Relaxed structures from a DFT study of these cases:
- bulk wurtzite ZnO; stress-free
- bulk rutile RuO2; stress-free
- a shorted capacitor of wurtzite ZnO (0001) between O-ended RuO2(101) electrodes; 8 cation planes thick, rutile RuO2 strained to fit the film, abrupt single-domain model

They can include metastable forms, forms that only their symmetry keeps from distorting, and reference structures, such as a clean host or a free molecule. Many lattices were held, and may come from another functional. Learned potentials proposed many of the starting structures, and made any amorphous part.

A periodic stack of film and electrode (112 O, 24 Ru and 64 Zn atoms), relaxed in r2SCAN+rVV10 with its third lattice vector free:
200
Lattice="0 5.5898 0 -12.9091 0 0 -4.8228 1.3017 31.1015" pbc="T T T"
Zn -12.629 5.387 -0.001
Zn -1.705 2.605 0.088
Zn -3.138 5.401 0.091
Zn -11.266 2.704 0.189
Zn -6.488 5.504 0.183
O -4.79 0.749 0.286
O -0.053 3.541 0.287
O -9.652 0.106 1.834
O -8.097 2.896 1.837
O -12.838 0.081 1.945
O -4.914 2.877 1.94
O -1.776 2.633 2.055
O -3.069 5.427 2.056
O -11.178 2.785 2.174
O -6.575 5.578 2.166
Zn -4.784 0.882 2.384
Zn -12.972 3.675 2.385
Zn -8.112 1.078 2.574
Zn -9.637 3.875 2.567
Zn -1.548 0.829 2.703
Zn -11.242 0.917 2.655
Zn -3.299 3.623 2.705
Zn -6.509 3.712 2.653
O -4.816 0.934 4.441
O -12.933 3.729 4.444
O -11.278 0.922 4.624
O -8.086 0.997 4.563
O -6.466 3.716 4.621
O -9.657 3.794 4.557
O -1.593 0.908 4.666
O -3.248 3.702 4.667
Zn -11.301 2.837 5.061
Zn -6.443 5.627 5.068
Zn -4.869 2.739 5.184
Zn -8.097 2.832 5.226
Zn -1.583 2.8 5.161
Zn -12.881 5.538 5.178
Zn -9.648 5.625 5.228
Zn -3.259 5.595 5.161
O -11.282 2.822 7.085
O -6.446 5.61 7.091
O -8.074 2.812 7.198
O -4.855 2.784 7.172
O -1.594 2.804 7.159
O -12.891 5.585 7.167
O -9.658 5.606 7.201
O -3.245 5.599 7.157
Zn -1.614 0.927 7.715
Zn -11.288 0.972 7.716
Zn -3.228 3.724 7.715
Zn -6.452 3.765 7.74
Zn -8.028 0.942 7.767
Zn -4.854 0.926 7.776
Zn -12.883 3.72 7.751
Zn -9.696 3.736 7.774
O -1.614 0.934 9.718
O -11.277 0.958 9.715
O -12.888 3.731 9.739
O -3.231 3.735 9.715
O -6.454 3.751 9.737
O -8.044 0.949 9.756
O -4.849 0.937 9.768
O -9.672 3.74 9.768
Zn -4.843 2.815 10.326
Zn -1.614 2.805 10.286
Zn -12.892 5.61 10.286
Zn -9.67 5.618 10.326
Zn -3.221 5.59 10.324
Zn -11.284 2.801 10.356
Zn -8.051 2.808 10.357
Zn -6.457 5.592 10.387
O -14.526 2.819 12.277
O -11.278 2.801 12.348
O -4.848 2.823 12.321
O -12.884 5.618 12.277
O -9.655 5.619 12.322
O -3.223 5.594 12.326
O -8.039 2.794 12.358
O -6.463 5.585 12.378
Zn -11.277 0.925 12.929
Zn -14.5 0.956 12.852
Zn -4.839 0.957 12.889
Zn -3.222 3.722 12.92
Zn -12.916 3.755 12.853
Zn -9.654 3.755 12.894
Zn -8.062 0.943 12.994
Zn -6.442 3.728 13
O -14.504 0.974 14.836
O -12.915 3.77 14.837
O -11.283 0.907 14.927
O -4.849 0.974 14.876
O -3.224 3.704 14.921
O -9.656 3.769 14.88
O -8.062 0.935 15.006
O -6.448 3.726 15.01
Zn -11.293 2.823 15.365
Zn -3.216 5.616 15.366
Zn -14.475 2.809 15.49
Zn -12.942 5.605 15.491
Zn -8.106 2.818 15.563
Zn -4.821 2.786 15.587
Zn -9.682 5.582 15.592
Zn -6.403 5.614 15.551
O -11.317 2.812 17.309
O -3.202 5.612 17.311
O -14.395 2.843 17.493
O -13.035 5.638 17.493
O -8.2 2.828 17.56
O -4.812 2.795 17.629
O -9.704 5.587 17.632
O -6.318 5.627 17.551
Zn -11.386 0.995 17.949
Zn -3.134 3.795 17.952
Zn -8.026 0.902 18.059
Zn -14.635 1.027 18.121
Zn -6.491 3.702 18.052
Zn -12.792 3.821 18.117
Zn -4.677 0.902 18.244
Zn -9.843 3.691 18.251
O -3.198 1.218 19.737
O -11.32 4.02 19.722
O -11.716 1.223 19.88
O -7.454 1.215 19.905
O -15.701 4.019 19.877
O -7.05 4.013 19.9
Ru -12.589 2.734 20.683
Ru -8.282 2.759 20.706
Ru -4.011 2.775 20.698
Ru -14.813 5.53 20.678
Ru -10.489 5.576 20.695
Ru -6.22 5.555 20.708
O -13.904 1.564 21.445
O -13.51 4.358 21.445
O -9.576 1.567 21.485
O -5.292 1.57 21.473
O -9.22 4.364 21.47
O -4.93 4.36 21.483
O -16.07 2.991 22.425
O -11.739 3.007 22.421
O -15.681 5.807 22.412
O -11.353 5.79 22.418
O -7.053 5.809 22.448
O -7.46 3.011 22.451
Ru -14.777 1.778 23.214
Ru -10.468 1.787 23.226
Ru -6.167 1.792 23.234
Ru -12.636 4.569 23.214
Ru -8.339 4.586 23.232
Ru -4.036 4.581 23.225
O -13.928 3.389 24.023
O -13.487 6.181 24.02
O -9.598 3.387 24.054
O -5.298 3.39 24.066
O -9.204 6.181 24.065
O -4.902 6.18 24.053
O -15.655 1.943 25.007
O -11.327 1.954 25.005
O -7.054 1.978 24.999
O -11.752 4.737 25.002
O -16.078 4.755 25.002
O -7.446 4.778 24.999
Ru -14.799 3.54 25.805
Ru -10.453 3.549 25.823
Ru -6.19 3.567 25.826
Ru -12.609 6.333 25.798
Ru -4.044 6.345 25.82
Ru -8.311 6.362 25.828
O -13.441 2.379 26.537
O -13.967 5.179 26.541
O -9.181 2.359 26.622
O -4.911 2.352 26.629
O -9.588 5.144 26.628
O -5.316 5.157 26.626
O -7.138 3.762 27.539
O -7.363 6.556 27.546
O -15.652 3.694 27.58
O -11.314 3.719 27.582
O -16.088 6.504 27.583
O -11.761 6.495 27.581
Ru -12.681 2.526 28.347
Ru -16.979 2.518 28.419
Ru -14.721 5.325 28.357
Ru -10.432 5.315 28.421
Ru -8.302 2.524 28.453
Ru -6.196 5.317 28.452
O -13.94 1.303 28.938
O -13.479 4.091 28.9
O -5.024 3.989 28.969
O -9.488 6.794 28.97
O -9.285 3.981 29.187
O -5.208 6.767 29.194
O -7.22 2.528 30.055
O -7.277 5.323 30.058
O -16.119 2.339 30.318
O -11.291 5.135 30.319
O -12.533 2.455 30.501
O -14.847 5.232 30.519
Zn -14.364 1.53 30.956
Zn -13.04 4.323 30.956
Zn -9.954 3.894 31.097
